Relaxed surfaces of Sr2O3Ca (P-3m1)

Miller indices refer to the conventional cell with roughly a = 3.5 Å, c = 17.4 Å. A slab's termination, or an adsorbate's site, needn't be the most stable one. Unless it was free, the lattice is the bulk crystal's, which may come from another functional.

A (01-14) slab (10 Ca, 30 O and 20 Sr atoms), relaxed in r2SCAN+rVV10:
60
Lattice="3.548 0 0 0 21.3296 0 0 0 25.637" pbc="T T F"
Sr 1.774 5.317 7.674
O 0 7.167 7.737
Sr 1.774 9.012 7.695
Sr 1.774 1.655 7.768
O 0 3.486 7.773
Sr 1.774 16.016 7.836
O 0 10.863 7.853
O 0 17.846 7.918
Ca 1.774 12.564 7.973
O 0 14.215 7.997
Ca 1.774 19.541 7.981
O 0 21.192 7.96
O 1.774 5.294 10.199
Sr 0 7.119 10.222
O 1.774 8.946 10.226
O 1.774 1.655 10.303
Sr 0 3.475 10.259
Sr 0 10.756 10.3
O 1.774 12.601 10.311
O 1.774 19.61 10.303
Ca 0 21.315 10.324
Ca 0 14.297 10.366
O 1.774 15.962 10.376
Sr 0 17.768 10.368
O 0 0.067 12.738
Ca 1.774 1.75 12.775
O 0 3.422 12.825
Sr 1.774 5.25 12.791
O 0 7.076 12.785
Sr 1.774 8.894 12.818
Sr 1.774 12.539 12.846
O 0 14.367 12.812
Sr 1.774 19.559 12.818
O 0 10.713 12.852
Ca 1.774 16.039 12.862
O 0 17.722 12.899
Sr 0 0.021 15.269
O 1.774 1.826 15.261
Ca 0 3.491 15.271
O 1.774 5.188 15.326
Sr 0 7.033 15.337
O 1.774 16.133 15.334
Ca 0 17.803 15.313
O 1.774 19.508 15.334
O 1.774 8.843 15.411
Sr 0 10.669 15.415
O 1.774 12.494 15.438
Sr 0 14.313 15.378
O 0 3.573 17.64
Ca 1.774 5.224 17.664
O 0 17.926 17.677
Ca 1.774 19.577 17.656
O 0 21.272 17.719
Sr 1.774 1.773 17.801
O 0 6.926 17.784
Sr 1.774 8.777 17.942
O 0 10.621 17.9
O 0 14.302 17.864
Sr 1.774 16.134 17.869
Sr 1.774 12.472 17.963

A (01-13) slab (16 Ca, 48 O and 32 Sr atoms), relaxed in r2SCAN+rVV10:
96
Lattice="7.0959 0 0 -1.774 19.7197 0 0 0 26.265" pbc="T T F"
Sr 0 8.276 7.434
O 1.607 9.823 7.87
O 5.489 9.823 7.87
Sr 3.548 11.339 8.018
Sr 0 11.622 8.122
O 1.805 13.303 8.513
O 5.291 13.303 8.512
Ca 0 14.921 8.842
Ca 3.548 14.86 8.826
O 1.77 16.533 9.063
O 5.326 16.533 9.063
Sr 0 18.304 9.098
Sr 3.548 18.288 9.093
O 0 0.385 9.392
O 3.548 0.383 9.392
Ca 1.773 2.034 9.658
Ca 5.324 2.029 9.657
O 0 7.287 9.686
O 0 3.672 9.849
O 3.548 3.667 9.837
Sr 1.799 5.447 9.907
Sr 5.297 5.446 9.907
O 3.548 7.205 10.215
Sr 1.82 9.116 10.231
Sr 5.276 9.116 10.231
O 3.548 10.936 10.534
O 0 10.98 10.624
Sr 1.789 12.738 10.894
Sr 5.307 12.738 10.894
O 0 14.598 11.128
O 3.548 14.593 11.193
Ca 1.778 16.256 11.403
Ca 5.318 16.256 11.403
O -0.001 17.911 11.621
O 3.549 17.915 11.609
Sr 1.775 19.702 11.812
Sr 5.321 19.702 11.812
O 1.777 1.824 11.963
O 5.319 1.824 11.964
Ca 0 3.49 12.208
Ca 3.548 3.491 12.212
O 1.756 5.152 12.387
O 5.339 5.152 12.387
Sr 0 6.973 12.613
Sr 3.548 6.976 12.641
O 1.746 8.768 12.824
O 5.35 8.768 12.824
Sr 0 10.584 13.119
Sr 3.548 10.572 13.146
O 1.802 12.388 13.441
O 5.294 12.388 13.441
Sr 0 14.18 13.624
Sr 3.548 14.183 13.652
O 1.792 16.004 13.878
O 5.304 16.004 13.878
Ca 0 17.665 14.053
Ca 3.548 17.666 14.057
O 1.771 19.332 14.302
O 5.325 19.332 14.301
Sr 1.773 1.454 14.453
Sr 5.323 1.454 14.453
O 3.549 3.244 14.644
O -0.001 3.24 14.656
Ca 1.77 4.9 14.862
Ca 5.326 4.9 14.862
O 0 6.563 15.072
O 3.548 6.558 15.138
Sr 1.759 8.418 15.371
Sr 5.337 8.418 15.371
O 3.548 10.175 15.641
O 0 10.22 15.731
Sr 1.728 12.04 16.034
Sr 5.368 12.04 16.034
O 0 13.95 16.05
Sr 1.749 15.709 16.358
Sr 5.347 15.71 16.358
O 0 17.489 16.428
O 3.548 17.484 16.416
O 3.548 13.869 16.58
Ca 1.775 19.122 16.607
Ca 5.32 19.126 16.608
O 1.774 1.053 16.873
O 5.322 1.051 16.873
Sr 0 2.868 17.172
Sr 3.548 2.852 17.167
O 1.778 4.623 17.202
O 5.318 4.623 17.202
Ca 3.548 6.235 17.424
Ca 0 6.296 17.439
O 1.743 7.853 17.753
O 5.353 7.853 17.753
Sr 3.548 9.534 18.143
Sr 0 9.817 18.247
O 1.941 11.333 18.396
O 5.155 11.333 18.395
Sr 3.548 12.88 18.831
